Relaxed structures from a DFT study of the rock-salt TiN(001) / Al-terminated θ-CuAl2(110) junction

They can include metastable forms and reference structures, such as a clean host or a free molecule. Learned potentials proposed many of the starting structures, and made any amorphous part.

The stack (54 Al, 32 Cu, 60 N and 60 Ti atoms), relaxed in r2SCAN under constraints:
206
Lattice="8.4105 0 0 -4.3149 12.4412 0 0 0 34" pbc="T T F"
N 0 0 6.5
Ti 2.103 0 6.5
N 4.205 0 6.5
Ti 6.308 0 6.5
Ti -0.018 2.074 6.5
N 2.084 2.074 6.5
Ti 4.187 2.074 6.5
N 6.29 2.074 6.5
N -0.037 4.147 6.5
Ti 2.066 4.147 6.5
N 4.169 4.147 6.5
Ti 6.271 4.147 6.5
N -2.157 6.221 6.5
Ti -0.055 6.221 6.5
N 2.048 6.221 6.5
Ti 4.15 6.221 6.5
Ti -2.176 8.294 6.5
N -0.073 8.294 6.5
Ti 2.03 8.294 6.5
N 4.132 8.294 6.5
N -2.194 10.368 6.5
Ti -0.091 10.368 6.5
N 2.011 10.368 6.5
Ti 4.114 10.368 6.5
Ti 0 0 8.629
N 2.103 0 8.629
Ti 4.205 0 8.629
N 6.308 0 8.629
N -0.018 2.074 8.629
Ti 2.084 2.074 8.629
N 4.187 2.074 8.629
Ti 6.29 2.074 8.629
Ti -0.037 4.147 8.629
N 2.066 4.147 8.629
Ti 4.169 4.147 8.629
N 6.271 4.147 8.629
Ti -2.157 6.221 8.629
N -0.055 6.221 8.629
Ti 2.048 6.221 8.629
N 4.15 6.221 8.629
N -2.176 8.294 8.629
Ti -0.073 8.294 8.629
N 2.03 8.294 8.629
Ti 4.132 8.294 8.629
Ti -2.194 10.368 8.629
N -0.091 10.368 8.629
Ti 2.011 10.368 8.629
N 4.114 10.368 8.629
Ti -0.02 2.072 10.749
N 2.084 2.073 10.734
N 6.288 2.072 10.75
N -0.035 4.149 10.742
N 4.096 12.437 10.734
Ti 4.187 2.071 10.768
N 4.168 4.149 10.758
Ti 2.071 4.153 10.756
Ti 6.267 4.151 10.766
N -2.157 6.224 10.768
Ti -0.054 6.226 10.767
N 2.049 6.224 10.767
Ti 4.151 6.224 10.777
Ti -2.176 8.295 10.787
N -0.073 8.296 10.766
Ti 2.032 8.295 10.786
N 4.134 8.293 10.772
N -2.192 10.364 10.771
Ti -0.092 10.368 10.778
N 2.01 10.364 10.77
Ti 4.116 10.361 10.769
Ti -2.207 12.434 10.761
N -0.111 12.438 10.763
Ti 1.987 12.434 10.766
N -0.022 2.073 12.845
Ti 2.099 2.072 12.843
Ti -0.039 4.146 12.847
Ti 4.092 12.432 12.839
N 4.183 2.072 12.867
Ti 6.267 2.066 12.887
N 2.066 4.147 12.876
N 6.271 4.146 12.859
Ti 4.173 4.156 12.912
N -0.051 6.221 12.879
Ti 2.065 6.22 12.923
N 4.153 6.228 12.887
Ti 6.244 6.226 12.925
N -2.172 8.297 12.912
Ti -0.073 8.294 12.901
N 2.032 8.292 12.906
Ti 4.139 8.303 12.935
Ti -2.188 10.368 12.932
N -0.09 10.364 12.907
Ti 2.008 10.364 12.933
N 4.116 10.365 12.882
N -2.21 12.438 12.878
Ti -0.11 12.431 12.917
N 1.989 12.435 12.871
Ti 2.029 0.051 14.945
Ti 0.049 2.025 14.86
Ti 4.087 2.078 14.909
Ti 2.012 4.101 14.945
Ti 6.323 4.152 14.894
Ti -0.039 6.185 14.923
Ti 4.154 6.241 14.947
Ti 4.131 10.452 14.938
Ti 2.067 12.437 14.912
N -0.004 0.026 14.979
N 2.072 2.071 14.982
N 6.265 2.062 14.993
N -0.04 4.122 14.967
Ti -2.107 8.3 14.985
Ti 1.973 8.302 14.964
Ti -0.105 10.331 14.988
N 4.208 0.01 15.07
N 4.177 4.147 15.055
N -2.147 6.206 15.144
N 2.055 6.203 15.119
N -0.064 8.282 15.062
N 4.141 8.309 15.063
N 2.012 10.379 15.135
N -2.196 10.392 15.161
Al 6.29 2.098 16.879
Cu -0.165 3.648 16.888
Al 4.142 8.503 16.945
Al 4.225 4.283 16.97
Cu -0.013 7.822 17.038
Al -0.159 12.368 16.98
Al 2.027 6.138 17.128
Al -1.982 6.182 17.17
Al 2.176 10.503 17.153
Al -2.314 10.643 17.231
Al 1.962 3.414 18.047
Cu 4.108 11.871 18.137
Cu 2.1 0.735 18.195
Cu 4.2 2.133 18.228
Cu -0.049 10.01 18.221
Cu 6.15 0.27 18.327
Cu 4.205 6.54 18.259
Cu -2.213 8.411 18.264
Cu 2.108 8.356 18.319
Cu 6.281 3.958 18.352
Cu 0.092 5.315 18.468
Al -0.148 1.889 18.778
Al 4.175 9.686 19.292
Al -0.1 7.51 19.406
Al 4.151 4.491 19.598
Al -0.25 12.125 19.576
Al 5.757 2.197 20.308
Al 2.755 2.129 20.389
Al 2.809 7.078 20.382
Al 5.598 7.184 20.44
Al -1.521 9.728 20.432
Al 1.365 9.658 20.398
Al -2.897 12.054 20.39
Al 2.786 12.07 20.445
Al 1.409 4.662 20.469
Al -1.407 4.901 20.522
Al 0.021 2.204 21.545
Al 4.205 9.663 21.92
Al -0.034 7.165 21.994
Al 4.24 4.693 22.125
Al -0.066 12.146 22.113
Cu 2.11 0.999 22.543
Cu 4.25 2.189 22.505
Cu 6.363 3.382 22.533
Cu 0.019 4.632 22.549
Cu 2.093 5.942 22.523
Cu 4.186 7.203 22.539
Cu 2.071 10.869 22.521
Cu 4.15 12.188 22.517
Cu -2.128 8.432 22.608
Cu -0.034 9.649 22.553
Al 6.354 0.951 23.295
Al 2.127 3.439 23.295
Al 6.31 5.927 23.295
Al 2.083 8.415 23.295
Al -2.144 10.904 23.295
Al 3.599 0.896 24.65
Al 0.699 1.005 24.65
Al -0.629 3.385 24.65
Al 4.883 3.493 24.65
Al 3.555 5.873 24.65
Al 0.655 5.982 24.65
Al -0.672 8.361 24.65
Al 4.839 8.47 24.65
Al 3.511 10.849 24.65
Al 0.612 10.958 24.65
Al 6.354 0.951 26.005
Al 2.127 3.439 26.005
Al 6.31 5.927 26.005
Al 2.083 8.415 26.005
Al -2.144 10.904 26.005
Cu 2.149 0.951 26.741
Cu 6.332 3.439 26.741
Cu 2.105 5.927 26.741
Cu -2.122 8.415 26.741
Cu 2.061 10.904 26.741
Cu 4.241 2.195 26.752
Cu 0.013 4.683 26.752
Cu 4.197 7.171 26.752
Cu -0.03 9.66 26.752
Cu 4.153 12.148 26.752
Al 0.035 2.195 27.489
Al 4.219 4.683 27.489
Al -0.008 7.171 27.489
Al 4.175 9.66 27.489
Al -0.052 12.148 27.489

The stack (52 Al, 31 Cu, 60 N and 60 Ti atoms), relaxed in r2SCAN under constraints:
203
Lattice="8.4105 0 0 -4.3149 12.4412 0 0 0 34" pbc="T T F"
N 0 0 6.5
Ti 2.103 0 6.5
N 4.205 0 6.5
Ti 6.308 0 6.5
Ti -0.018 2.074 6.5
N 2.084 2.074 6.5
Ti 4.187 2.074 6.5
N 6.29 2.074 6.5
N -0.037 4.147 6.5
Ti 2.066 4.147 6.5
N 4.169 4.147 6.5
Ti 6.271 4.147 6.5
N -2.157 6.221 6.5
Ti -0.055 6.221 6.5
N 2.048 6.221 6.5
Ti 4.15 6.221 6.5
Ti -2.176 8.294 6.5
N -0.073 8.294 6.5
Ti 2.03 8.294 6.5
N 4.132 8.294 6.5
N -2.194 10.368 6.5
Ti -0.091 10.368 6.5
N 2.011 10.368 6.5
Ti 4.114 10.368 6.5
Ti 0 0 8.629
N 2.103 0 8.629
Ti 4.205 0 8.629
N 6.308 0 8.629
N -0.018 2.074 8.629
Ti 2.084 2.074 8.629
N 4.187 2.074 8.629
Ti 6.29 2.074 8.629
Ti -0.037 4.147 8.629
N 2.066 4.147 8.629
Ti 4.169 4.147 8.629
N 6.271 4.147 8.629
Ti -2.157 6.221 8.629
N -0.055 6.221 8.629
Ti 2.048 6.221 8.629
N 4.15 6.221 8.629
N -2.176 8.294 8.629
Ti -0.073 8.294 8.629
N 2.03 8.294 8.629
Ti 4.132 8.294 8.629
Ti -2.194 10.368 8.629
N -0.091 10.368 8.629
Ti 2.011 10.368 8.629
N 4.114 10.368 8.629
N 6.289 2.074 10.736
N -0.038 4.149 10.735
N -0.11 12.439 10.745
N 4.096 12.437 10.738
Ti -0.018 2.07 10.762
N 2.086 2.073 10.753
Ti 4.187 2.074 10.759
N 4.17 4.149 10.753
Ti 2.062 4.152 10.761
Ti 6.276 4.153 10.757
N -2.158 6.224 10.771
Ti -0.058 6.226 10.772
N 2.048 6.224 10.769
Ti 4.152 6.228 10.779
Ti -2.175 8.296 10.788
N -0.075 8.295 10.757
Ti 2.027 8.294 10.788
N 4.132 8.294 10.774
N -2.193 10.366 10.774
Ti -0.092 10.365 10.772
N 2.01 10.364 10.766
Ti 4.114 10.36 10.777
Ti -2.211 12.437 10.76
Ti 1.992 12.435 10.756
Ti -0.033 4.148 12.845
Ti 0.015 -0.001 12.854
N 2.108 0 12.888
N -0.017 2.074 12.864
Ti 2.1 2.07 12.899
N 4.189 2.07 12.88
Ti 6.279 2.067 12.853
N 2.066 4.149 12.865
Ti 4.167 4.147 12.878
N 6.272 4.146 12.881
N -0.058 6.22 12.898
Ti 2.06 6.229 12.931
N 4.151 6.224 12.898
Ti 6.238 6.221 12.93
N -2.178 8.294 12.924
Ti -0.081 8.295 12.89
N 2.025 8.299 12.91
Ti 4.133 8.302 12.942
Ti -2.199 10.37 12.939
N -0.093 10.365 12.911
Ti 2.012 10.368 12.922
N 4.112 10.369 12.889
Ti -0.121 12.435 12.867
N 1.991 12.439 12.868
Ti 6.3 0.018 14.925
Ti 4.293 2.038 14.948
Ti -0.094 2.061 14.889
Ti 2.003 4.161 14.905
Ti 4.097 10.475 14.938
N 0.008 0.031 14.956
Ti 2.122 0.009 14.971
N 4.206 0.003 14.983
N 2.086 2.095 14.999
N 6.305 2.058 15.004
N -0.032 4.12 14.954
N 4.168 4.135 14.951
Ti 6.329 4.089 14.957
Ti -0.085 6.185 14.95
Ti 4.182 6.189 14.959
Ti -2.068 8.294 15.01
N -0.078 8.281 15.022
Ti 1.911 8.301 14.975
N 4.124 8.3 15.026
Ti -0.088 10.392 14.998
N 2.041 6.218 15.124
N 2.011 10.382 15.126
N 6.257 6.195 15.157
N -2.201 10.39 15.153
Al 2.162 2.176 16.856
Cu 4.221 4.208 16.908
Al 4.104 8.463 16.874
Al 1.974 6.056 17.094
Al 6.258 5.847 17.202
Al -2.254 10.466 17.195
Al 2.018 10.495 17.175
Al 6.333 0.769 17.784
Cu -0.009 4.658 17.899
Cu 6.355 3.288 18.008
Cu -0.106 9.501 17.988
Cu 4.026 11.751 18.011
Cu 4.199 1.943 18.126
Cu -2.276 8.166 18.129
Cu 2.093 0.323 18.159
Cu 4.09 6.502 18.202
Cu 2.079 8.224 18.18
Cu 2.281 3.935 18.323
Al 0.118 2.08 18.641
Al -0.108 7.032 18.68
Al -0.102 11.83 18.829
Al 4.108 9.528 19.209
Al 4.472 4.319 19.321
Al 2.677 1.924 20.128
Al 5.634 1.881 20.211
Al -1.392 4.463 20.166
Al 5.578 6.814 20.226
Al 2.677 6.912 20.232
Al -1.55 9.421 20.177
Al 1.246 9.492 20.151
Al 2.644 11.896 20.174
Al 1.277 4.436 20.348
Al -2.913 11.774 20.264
Al -0.055 1.949 21.392
Al -0.134 6.872 21.435
Al -0.173 11.865 21.583
Al 4.093 9.417 21.787
Al 4.106 4.437 21.871
Cu 2.044 0.716 22.304
Cu 4.134 1.914 22.269
Cu 6.245 3.14 22.316
Cu -0.121 4.413 22.325
Cu 1.977 5.718 22.321
Cu 4.1 6.939 22.31
Cu -2.197 8.13 22.322
Cu -0.123 9.353 22.268
Cu 1.944 10.655 22.288
Cu 4.037 11.95 22.287
Al 6.249 0.695 23.038
Al 2.022 3.183 23.038
Al 6.205 5.672 23.038
Al 1.978 8.16 23.038
Al -2.249 10.648 23.038
Al 3.493 0.641 24.393
Al 0.594 0.75 24.393
Al -0.734 3.129 24.393
Al 4.777 3.238 24.393
Al 3.449 5.617 24.393
Al 0.55 5.726 24.393
Al -0.778 8.106 24.393
Al 4.734 8.214 24.393
Al 3.406 10.594 24.393
Al 0.506 10.703 24.393
Al 6.249 0.695 25.748
Al 2.022 3.183 25.748
Al 6.205 5.672 25.748
Al 1.978 8.16 25.748
Al -2.249 10.648 25.748
Cu 2.044 0.695 26.485
Cu 4.135 1.939 26.496
Cu 6.227 3.183 26.485
Cu -0.092 4.428 26.496
Cu 2 5.672 26.485
Cu 4.091 6.916 26.496
Cu -2.227 8.16 26.485
Cu -0.136 9.404 26.496
Cu 1.956 10.648 26.485
Cu 4.048 11.892 26.496
Al -0.07 1.939 27.232
Al 4.113 4.428 27.232
Al -0.114 6.916 27.232
Al 4.07 9.404 27.232
Al -0.158 11.892 27.232

The stack (50 Al, 30 Cu, 60 N and 60 Ti atoms), relaxed in r2SCAN under constraints:
200
Lattice="8.4105 0 0 -4.3149 12.4412 0 0 0 34" pbc="T T F"
N 0 0 6.5
Ti 2.103 0 6.5
N 4.205 0 6.5
Ti 6.308 0 6.5
Ti -0.018 2.074 6.5
N 2.084 2.074 6.5
Ti 4.187 2.074 6.5
N 6.29 2.074 6.5
N -0.037 4.147 6.5
Ti 2.066 4.147 6.5
N 4.169 4.147 6.5
Ti 6.271 4.147 6.5
N -2.157 6.221 6.5
Ti -0.055 6.221 6.5
N 2.048 6.221 6.5
Ti 4.15 6.221 6.5
Ti -2.176 8.294 6.5
N -0.073 8.294 6.5
Ti 2.03 8.294 6.5
N 4.132 8.294 6.5
N -2.194 10.368 6.5
Ti -0.091 10.368 6.5
N 2.011 10.368 6.5
Ti 4.114 10.368 6.5
Ti 0 0 8.629
N 2.103 0 8.629
Ti 4.205 0 8.629
N 6.308 0 8.629
N -0.018 2.074 8.629
Ti 2.084 2.074 8.629
N 4.187 2.074 8.629
Ti 6.29 2.074 8.629
Ti -0.037 4.147 8.629
N 2.066 4.147 8.629
Ti 4.169 4.147 8.629
N 6.271 4.147 8.629
Ti -2.157 6.221 8.629
N -0.055 6.221 8.629
Ti 2.048 6.221 8.629
N 4.15 6.221 8.629
N -2.176 8.294 8.629
Ti -0.073 8.294 8.629
N 2.03 8.294 8.629
Ti 4.132 8.294 8.629
Ti -2.194 10.368 8.629
N -0.091 10.368 8.629
Ti 2.011 10.368 8.629
N 4.114 10.368 8.629
N 4.205 -0.001 10.742
N 2.085 2.073 10.744
N -0.036 4.147 10.746
Ti 6.31 0.001 10.777
Ti -0.023 2.07 10.768
Ti 4.192 2.075 10.77
N 6.29 2.075 10.762
N 4.169 4.147 10.767
Ti 6.27 4.15 10.778
Ti 2.068 4.15 10.77
N -2.157 6.22 10.752
Ti -0.051 6.222 10.761
N 2.048 6.221 10.754
Ti 4.147 6.218 10.767
Ti -2.175 8.289 10.774
N -0.072 8.293 10.762
Ti 2.028 8.291 10.779
N 4.13 8.293 10.768
N -2.195 10.365 10.756
Ti -0.087 10.365 10.765
N 2.011 10.366 10.751
Ti 4.108 10.367 10.767
Ti -2.215 12.439 10.754
N 4.095 12.439 10.764
Ti 0.01 0.004 12.929
N 2.099 0 12.899
N 6.309 0.003 12.898
N -0.018 2.077 12.867
Ti 2.088 2.073 12.866
N 4.189 2.071 12.876
Ti 6.288 2.08 12.912
N 2.071 4.148 12.901
Ti 4.167 4.149 12.93
N 6.27 4.14 12.906
Ti -0.032 4.163 12.87
N -0.052 6.223 12.906
Ti 2.056 6.219 12.889
N 4.147 6.214 12.921
Ti 6.244 6.204 12.883
N -2.177 8.289 12.883
Ti -0.074 8.281 12.914
N 2.029 8.293 12.912
Ti 4.131 8.282 12.931
Ti -2.206 10.368 12.886
N -0.091 10.357 12.892
Ti 2.019 10.366 12.874
N 4.11 10.365 12.908
Ti -0.12 12.431 12.869
Ti 4.148 2.013 14.933
Ti 0.026 2.136 14.913
Ti -2.157 8.215 14.911
N -2.203 10.369 14.902
Ti 1.944 12.417 14.947
Ti 2.159 0.006 15.006
N 2.086 2.074 14.963
N -0.03 4.154 15.004
Ti 2.019 4.152 14.984
Ti 6.328 4.191 14.973
Ti -0.028 6.186 15.042
N 2.049 6.222 14.997
N 6.252 6.207 15.001
Ti 2.008 8.296 14.986
Ti -0.052 10.398 14.983
N 2.012 10.38 14.987
Ti 4.063 10.401 15.007
N -0.111 12.426 14.997
N 0.001 0.036 15.096
N 6.29 2.075 15.05
N 4.17 4.108 15.091
Ti 4.121 6.191 15.053
N -0.075 8.284 15.09
N 4.129 8.287 15.087
Cu -2.18 10.02 16.782
Al 0.072 0.534 17.077
Al 6.307 2.132 17.084
Al 4.1 3.753 17.078
Al 4.256 8.363 17.111
Al -0.205 8.377 17.155
Cu -0.085 3.426 17.608
Cu 4.201 1.134 17.745
Cu 2.009 9.572 17.67
Cu 2.031 4.701 17.837
Cu -0.056 6.019 17.88
Cu 4.16 6.039 17.88
Cu 4.163 10.732 17.948
Cu -0.126 10.828 17.886
Cu -2.167 12.205 17.93
Al 2.014 2.229 18.356
Al 6.277 4.774 18.37
Al 2.051 7.204 18.398
Al 1.968 12.073 18.391
Al -2.173 9.691 19.042
Al -0.722 2.224 19.819
Al 4.936 2.32 19.849
Al 0.598 4.696 19.858
Al 3.535 4.67 19.877
Al -0.783 7.238 19.869
Al 4.857 7.226 19.877
Al 0.653 9.634 19.888
Al 3.439 9.564 19.941
Al -0.675 12.239 19.884
Al -3.702 12.275 19.894
Al 2.022 12.244 21.134
Al 2.093 2.283 21.177
Al 6.263 4.697 21.176
Al 2.072 7.264 21.192
Al -2.175 9.698 21.585
Cu 2.059 4.772 21.94
Cu -2.194 12.235 21.949
Cu 4.206 1.025 21.959
Cu 6.313 2.237 21.974
Cu -0.019 3.502 21.957
Cu 4.159 5.969 21.986
Cu -2.149 7.165 21.98
Cu -0.035 8.436 21.993
Cu 2.024 9.754 21.978
Cu 4.104 10.995 21.993
Al 0.005 1.011 22.701
Al 4.189 3.499 22.701
Al -0.039 5.987 22.701
Al 4.145 8.475 22.701
Al -0.082 10.964 22.701
Al 5.66 0.956 24.056
Al 2.761 1.065 24.056
Al 1.433 3.445 24.056
Al 6.944 3.553 24.056
Al 5.616 5.933 24.056
Al 2.717 6.041 24.056
Al 1.389 8.421 24.056
Al -1.51 8.53 24.056
Al -2.838 10.909 24.056
Al 2.673 11.018 24.056
Al 0.005 1.011 25.411
Al 4.189 3.499 25.411
Al -0.039 5.987 25.411
Al 4.145 8.475 25.411
Al -0.082 10.964 25.411
Cu 4.211 1.011 26.148
Cu -0.017 3.499 26.148
Cu 4.167 5.987 26.148
Cu -0.06 8.475 26.148
Cu 4.123 10.964 26.148
Cu 6.302 2.255 26.159
Cu 2.075 4.743 26.159
Cu -2.152 7.231 26.159
Cu 2.031 9.72 26.159
Cu -2.196 12.208 26.159
Al 2.097 2.255 26.895
Al 6.28 4.743 26.895
Al 2.053 7.231 26.895
Al -2.174 9.72 26.895
Al 2.009 12.208 26.895

The stack (52 Al, 31 Cu, 59 N and 59 Ti atoms), relaxed in r2SCAN under constraints:
201
Lattice="8.4105 0 0 -4.3149 12.4412 0 0 0 34" pbc="T T F"
N 0 0 6.5
Ti 2.103 0 6.5
N 4.205 0 6.5
Ti 6.308 0 6.5
Ti -0.018 2.074 6.5
N 2.084 2.074 6.5
Ti 4.187 2.074 6.5
N 6.29 2.074 6.5
N -0.037 4.147 6.5
Ti 2.066 4.147 6.5
N 4.169 4.147 6.5
Ti 6.271 4.147 6.5
N -2.157 6.221 6.5
Ti -0.055 6.221 6.5
N 2.048 6.221 6.5
Ti 4.15 6.221 6.5
Ti -2.176 8.294 6.5
N -0.073 8.294 6.5
Ti 2.03 8.294 6.5
N 4.132 8.294 6.5
N -2.194 10.368 6.5
Ti -0.091 10.368 6.5
N 2.011 10.368 6.5
Ti 4.114 10.368 6.5
Ti 0 0 8.629
N 2.103 0 8.629
Ti 4.205 0 8.629
N 6.308 0 8.629
N -0.018 2.074 8.629
Ti 2.084 2.074 8.629
N 4.187 2.074 8.629
Ti 6.29 2.074 8.629
Ti -0.037 4.147 8.629
N 2.066 4.147 8.629
Ti 4.169 4.147 8.629
N 6.271 4.147 8.629
Ti -2.157 6.221 8.629
N -0.055 6.221 8.629
Ti 2.048 6.221 8.629
N 4.15 6.221 8.629
N -2.176 8.294 8.629
Ti -0.073 8.294 8.629
N 2.03 8.294 8.629
Ti 4.132 8.294 8.629
Ti -2.194 10.368 8.629
N -0.091 10.368 8.629
Ti 2.011 10.368 8.629
N 4.114 10.368 8.629
N 4.204 0 10.741
N -0.038 4.145 10.747
Ti -2.188 8.29 10.704
N 2.01 10.368 10.747
Ti 2.094 -0.001 10.774
Ti -0.024 2.069 10.772
N 2.085 2.072 10.757
Ti 4.192 2.075 10.771
N 6.29 2.073 10.761
Ti 2.072 4.146 10.783
N 4.17 4.148 10.772
Ti 6.265 4.147 10.791
Ti -0.064 6.217 10.781
N 2.049 6.219 10.759
Ti 4.16 6.221 10.785
N 6.251 6.22 10.77
N -0.071 8.292 10.754
Ti 2.039 8.293 10.781
N 4.133 8.292 10.765
N -2.198 10.365 10.759
Ti -0.094 10.368 10.769
Ti 4.112 10.364 10.777
N -4.315 12.438 10.767
Ti 2 12.439 10.785
N -2.17 8.287 12.811
Ti -0.137 8.294 12.801
N -0.017 2.073 12.874
Ti 2.089 2.077 12.896
N 4.19 2.063 12.87
Ti 6.289 2.066 12.904
Ti 4.168 4.148 12.932
Ti -0.033 4.171 12.872
N 2.07 4.159 12.899
N 6.268 4.158 12.907
N -0.065 6.242 12.912
Ti 2.037 6.247 12.891
N 4.151 6.224 12.913
N 2.027 8.296 12.881
Ti 4.189 8.294 12.95
Ti -2.191 10.299 12.932
N -0.104 10.344 12.904
Ti 1.995 10.345 12.872
N 4.112 10.362 12.91
Ti -4.288 12.431 12.922
N -2.216 12.422 12.89
Ti -0.14 12.406 12.865
N 1.997 12.429 12.895
Ti -2.155 6.277 12.961
Ti 4.244 1.983 14.923
Ti -0.049 2.139 14.93
Ti 6.322 4.115 14.937
Ti 2.005 8.358 14.922
N -2.191 10.393 14.947
Ti 1.959 12.378 14.932
N 2.093 2.076 14.976
N -0.036 4.169 14.987
Ti 2.019 4.203 14.966
Ti -0.081 6.156 15.007
N 2.038 6.245 14.961
Ti 4.158 6.246 14.986
N 4.04 8.296 15.036
Ti 4.097 10.341 14.987
Ti -0.111 10.408 15.013
N 1.99 10.366 14.98
Ti -2.176 12.393 14.957
N -0.103 12.394 14.976
N 0.002 0.014 15.091
N 6.296 2.042 15.097
N 4.181 4.115 15.095
N 6.254 6.18 15.067
Cu -2.113 9.594 16.705
Al 2.11 2.044 16.862
Cu 2.014 6.601 16.859
Al -2.124 6.734 16.915
Al 4.107 8.283 17.022
Al 0.003 0.318 17.061
Al 4.195 3.777 17.054
Al 0.028 8.276 17.143
Al 6.29 2.018 17.2
Cu 4.175 1.012 17.902
Cu 0.028 2.957 17.923
Cu 2.065 4.371 18.023
Cu -0.062 5.835 18.003
Cu 4.197 5.969 18.032
Cu 2.063 9.329 17.953
Cu -0.127 10.642 17.98
Cu 4.21 10.556 18.013
Cu -2.18 12.101 17.987
Al 1.951 11.891 18.481
Al 6.351 4.479 18.565
Al -2.143 9.515 19.041
Al 2.041 6.964 19.119
Al 2.133 2.047 19.351
Al 0.566 4.488 20.036
Al 3.596 4.497 20.041
Al -0.813 7.063 20.041
Al -0.694 11.974 20.03
Al 7.696 1.901 20.065
Al 4.952 2.065 20.055
Al 0.653 9.447 20.059
Al 3.483 9.396 20.104
Al -3.639 11.968 20.061
Al 4.838 7.07 20.154
Al 6.26 4.445 21.319
Al 2.064 11.98 21.268
Al -2.172 9.413 21.649
Al 2.096 6.991 21.677
Al 2.118 1.977 21.843
Cu 4.269 0.701 22.163
Cu 6.322 1.984 22.169
Cu -0.034 3.272 22.157
Cu 2.074 4.495 22.166
Cu 4.199 5.675 22.212
Cu -2.118 6.905 22.191
Cu -0.033 8.21 22.183
Cu 2.042 9.52 22.18
Cu 4.128 10.732 22.2
Cu -2.153 11.903 22.167
Al 0.027 0.741 22.925
Al 4.211 3.229 22.925
Al -0.016 5.718 22.925
Al 4.167 8.206 22.925
Al -0.06 10.694 22.925
Al 5.682 0.687 24.28
Al 2.783 0.795 24.28
Al 1.455 3.175 24.28
Al 6.966 3.284 24.28
Al 5.639 5.663 24.28
Al 2.739 5.772 24.28
Al 1.411 8.151 24.28
Al -1.488 8.26 24.28
Al -2.816 10.64 24.28
Al 2.695 10.748 24.28
Al 0.027 0.741 25.635
Al 4.211 3.229 25.635
Al -0.016 5.718 25.635
Al 4.167 8.206 25.635
Al -0.06 10.694 25.635
Cu 4.233 0.741 26.372
Cu 6.324 1.985 26.383
Cu 0.006 3.229 26.372
Cu 2.097 4.473 26.383
Cu 4.189 5.718 26.372
Cu -2.13 6.962 26.383
Cu -0.038 8.206 26.372
Cu 2.053 9.45 26.383
Cu 4.145 10.694 26.372
Cu -2.174 11.938 26.383
Al 2.119 1.985 27.119
Al 6.303 4.473 27.119
Al 2.075 6.962 27.119
Al -2.152 9.45 27.119
Al 2.031 11.938 27.119

One of the parted halves (60 N and 60 Ti atoms), relaxed in r2SCAN with the first 48 atoms held:
120
Lattice="8.4105 0 0 -4.3149 12.4412 0 0 0 34" pbc="T T F"
N 0 0 6.5
Ti 2.103 0 6.5
N 4.205 0 6.5
Ti 6.308 0 6.5
Ti -0.018 2.074 6.5
N 2.084 2.074 6.5
Ti 4.187 2.074 6.5
N 6.29 2.074 6.5
N -0.037 4.147 6.5
Ti 2.066 4.147 6.5
N 4.169 4.147 6.5
Ti 6.271 4.147 6.5
N -2.157 6.221 6.5
Ti -0.055 6.221 6.5
N 2.048 6.221 6.5
Ti 4.15 6.221 6.5
Ti -2.176 8.294 6.5
N -0.073 8.294 6.5
Ti 2.03 8.294 6.5
N 4.132 8.294 6.5
N -2.194 10.368 6.5
Ti -0.091 10.368 6.5
N 2.011 10.368 6.5
Ti 4.114 10.368 6.5
Ti 0 0 8.629
N 2.103 0 8.629
Ti 4.205 0 8.629
N 6.308 0 8.629
N -0.018 2.074 8.629
Ti 2.084 2.074 8.629
N 4.187 2.074 8.629
Ti 6.29 2.074 8.629
Ti -0.037 4.147 8.629
N 2.066 4.147 8.629
Ti 4.169 4.147 8.629
N 6.271 4.147 8.629
Ti -2.157 6.221 8.629
N -0.055 6.221 8.629
Ti 2.048 6.221 8.629
N 4.15 6.221 8.629
N -2.176 8.294 8.629
Ti -0.073 8.294 8.629
N 2.03 8.294 8.629
Ti 4.132 8.294 8.629
Ti -2.194 10.368 8.629
N -0.091 10.368 8.629
Ti 2.011 10.368 8.629
N 4.114 10.368 8.629
N 0 0 10.751
Ti 2.103 0 10.783
N 4.205 0 10.751
Ti 6.308 0 10.783
Ti -0.018 2.074 10.783
N 2.084 2.074 10.751
Ti 4.187 2.074 10.783
N 6.29 2.074 10.751
N -0.037 4.147 10.751
Ti 2.066 4.147 10.783
N 4.169 4.147 10.751
Ti 6.272 4.147 10.783
N -2.157 6.221 10.751
Ti -0.055 6.221 10.783
N 2.048 6.221 10.751
Ti 4.15 6.221 10.783
Ti -2.176 8.294 10.783
N -0.073 8.294 10.751
Ti 2.03 8.294 10.783
N 4.132 8.294 10.751
N -2.194 10.368 10.751
Ti -0.091 10.368 10.783
N 2.011 10.368 10.751
Ti 4.114 10.368 10.783
Ti 0 0 12.881
N 2.103 0 12.89
Ti 4.205 0 12.881
N 6.308 0 12.889
N -0.018 2.074 12.889
Ti 2.084 2.074 12.881
N 4.187 2.074 12.889
Ti 6.29 2.073 12.881
Ti -0.036 4.147 12.881
N 2.066 4.147 12.889
Ti 4.169 4.147 12.882
N 6.271 4.147 12.889
Ti -2.158 6.221 12.881
N -0.055 6.221 12.89
Ti 2.048 6.221 12.881
N 4.151 6.221 12.889
N -2.176 8.294 12.889
Ti -0.073 8.294 12.881
N 2.03 8.294 12.889
Ti 4.132 8.294 12.881
Ti -2.194 10.368 12.881
N -0.091 10.368 12.889
Ti 2.011 10.368 12.881
N 4.114 10.368 12.889
Ti 2.103 0 14.894
Ti 6.308 0 14.894
Ti -0.018 2.074 14.894
Ti 4.187 2.074 14.894
Ti 2.066 4.147 14.894
Ti 6.272 4.147 14.894
Ti -0.055 6.221 14.894
Ti 4.15 6.221 14.894
Ti -2.176 8.295 14.894
Ti 2.029 8.294 14.894
Ti -0.091 10.368 14.894
Ti 4.114 10.368 14.894
N 0 0 15.074
N 4.205 0 15.074
N 2.084 2.074 15.074
N 6.29 2.073 15.074
N -0.036 4.147 15.074
N 4.169 4.147 15.074
N -2.157 6.221 15.074
N 2.048 6.221 15.074
N -0.073 8.294 15.074
N 4.132 8.294 15.074
N -2.194 10.368 15.074
N 2.011 10.368 15.074
